Relaxed surfaces of Ni3Ga4 (R-3m)

Miller indices refer to the conventional cell with roughly a = 4.0 Å, c = 19.6 Å. A slab's termination, or an adsorbate's site, needn't be the most stable one. Unless it was free, the lattice is the bulk crystal's, which may come from another functional.

A (01-15) slab (16 Ga and 12 Ni atoms), relaxed in r2SCAN:
28
Lattice="4.0361 0 0 2.0181 8.719 0 0 0 23.611" pbc="T T F"
Ga 4.036 1.529 7.32
Ni 2.018 0.196 7.415
Ga 2.018 7.569 7.368
Ga 2.018 4.961 7.978
Ni 4.036 6.389 8.059
Ni 4.036 3.719 8.533
Ga 2.018 2.247 8.751
Ga 4.036 8.212 9.673
Ni 2.018 6.708 9.858
Ga 4.036 5.473 10.265
Ni 2.018 4.034 10.556
Ga 4.036 2.593 10.678
Ni 2.018 1.393 11.197
Ga 2.018 8.561 11.405
Ga 2.018 5.919 12.206
Ni 4.036 4.368 12.414
Ga 2.018 3.168 12.933
Ni 4.036 1.727 13.055
Ga 2.018 0.288 13.347
Ni 2.018 7.772 13.753
Ga 4.036 6.268 13.938
Ga 4.036 3.513 14.86
Ni 2.018 2.042 15.078
Ga 4.036 0.8 15.633
Ni 4.036 8.091 15.552
Ni 4.036 5.565 16.196
Ga 2.018 6.911 16.243
Ga 2.018 4.232 16.291

A (01-18) slab (24 Ga and 18 Ni atoms), relaxed in r2SCAN:
42
Lattice="4.0361 0 0 0 11.3563 0 0 0 24.1442" pbc="T T F"
Ga 0 6.968 6.833
Ga 0 9.73 6.877
Ga 0 4.088 6.955
Ni 2.018 11.028 7.138
Ga 0 1.167 7.153
Ni 2.018 5.665 7.176
Ni 2.018 8.365 7.235
Ga 2.018 4.028 8.895
Ga 2.018 1.218 8.955
Ni 0 2.719 9.115
Ni 0 5.509 9.149
Ni 0 8.274 9.052
Ga 2.018 6.958 9.179
Ga 2.018 9.785 9.185
Ga 0 1.15 10.94
Ni 2.018 5.392 11.022
Ga 0 9.689 10.994
Ni 2.018 2.625 11.087
Ni 2.018 11.224 11.143
Ga 0 4.086 11.153
Ga 0 6.95 11.162
Ni 0 2.523 13.002
Ga 2.018 6.797 12.983
Ga 2.018 9.661 12.991
Ni 0 8.355 13.122
Ni 0 11.122 13.058
Ga 2.018 1.241 13.204
Ga 2.018 4.058 13.151
Ga 0 3.962 14.96
Ga 0 6.789 14.966
Ni 2.018 8.238 14.996
Ni 2.018 11.027 15.03
Ni 2.018 5.473 15.092
Ga 0 1.172 15.189
Ga 0 9.718 15.249
Ni 0 5.382 16.91
Ga 2.018 1.224 16.992
Ni 0 2.719 17.006
Ni 0 8.082 16.969
Ga 2.018 9.659 17.189
Ga 2.018 4.017 17.267
Ga 2.018 6.779 17.311

A (11-20) slab (24 Ga and 18 Ni atoms), relaxed in r2SCAN:
42
Lattice="6.893 0 0 -2.3633 6.5792 0 0 0 24.0704" pbc="T T F"
Ga 0.013 2.48 6.84
Ga 4.516 4.099 6.84
Ga 2.343 0.8 6.931
Ga 2.187 5.78 6.931
Ni 0 0 7.106
Ni 4.632 1.659 7.059
Ni -0.102 4.92 7.059
Ga 3.332 2.449 8.923
Ga 1.198 4.13 8.923
Ga 5.632 0.786 9.019
Ni 1.046 1.644 9.019
Ni 3.484 4.935 9.019
Ga -1.102 5.794 9.019
Ni -1.182 3.29 9.074
Ni 0 0 11.047
Ga 2.38 0.876 11.002
Ni 4.657 1.657 11.038
Ga 0.098 2.519 11.025
Ga 4.432 4.06 11.025
Ni -0.127 4.922 11.038
Ga 2.149 5.704 11.002
Ga 5.614 0.771 13.046
Ni 1.055 1.632 13.032
Ni -1.182 3.29 13.024
Ni 3.475 4.947 13.032
Ga -1.084 5.809 13.046
Ga 3.331 2.414 13.068
Ga 1.199 4.165 13.068
Ni 0 0 14.997
Ga 2.38 0.84 15.147
Ni 4.666 1.645 15.051
Ga 0.079 2.504 15.052
Ga 4.45 4.075 15.052
Ni -0.136 4.934 15.051
Ga 2.15 5.739 15.147
Ni 1.079 1.63 17.011
Ni -1.182 3.29 16.964
Ni 3.45 4.949 17.011
Ga 3.369 2.49 17.14
Ga 1.161 4.089 17.14
Ga 5.698 0.81 17.231
Ga -1.169 5.769 17.231

A (0001) slab (8 Ga and 6 Ni atoms), relaxed in r2SCAN:
14
Lattice="4.0361 0 0 -2.0181 3.4954 0 0 0 25.5143" pbc="T T F"
Ga 0 0 7.01
Ni 2.018 1.165 7.891
Ga 0 2.33 8.52
Ni 0 0 9.583
Ga 2.018 1.165 10.37
Ni 0 2.33 11.063
Ga 0 0 12.041
Ga 0 2.33 13.473
Ni 0 0 14.452
Ga 2.018 1.165 15.145
Ni 0 2.33 15.932
Ga 0 0 16.995
Ni 2.018 1.165 17.623
Ga 0 2.33 18.504
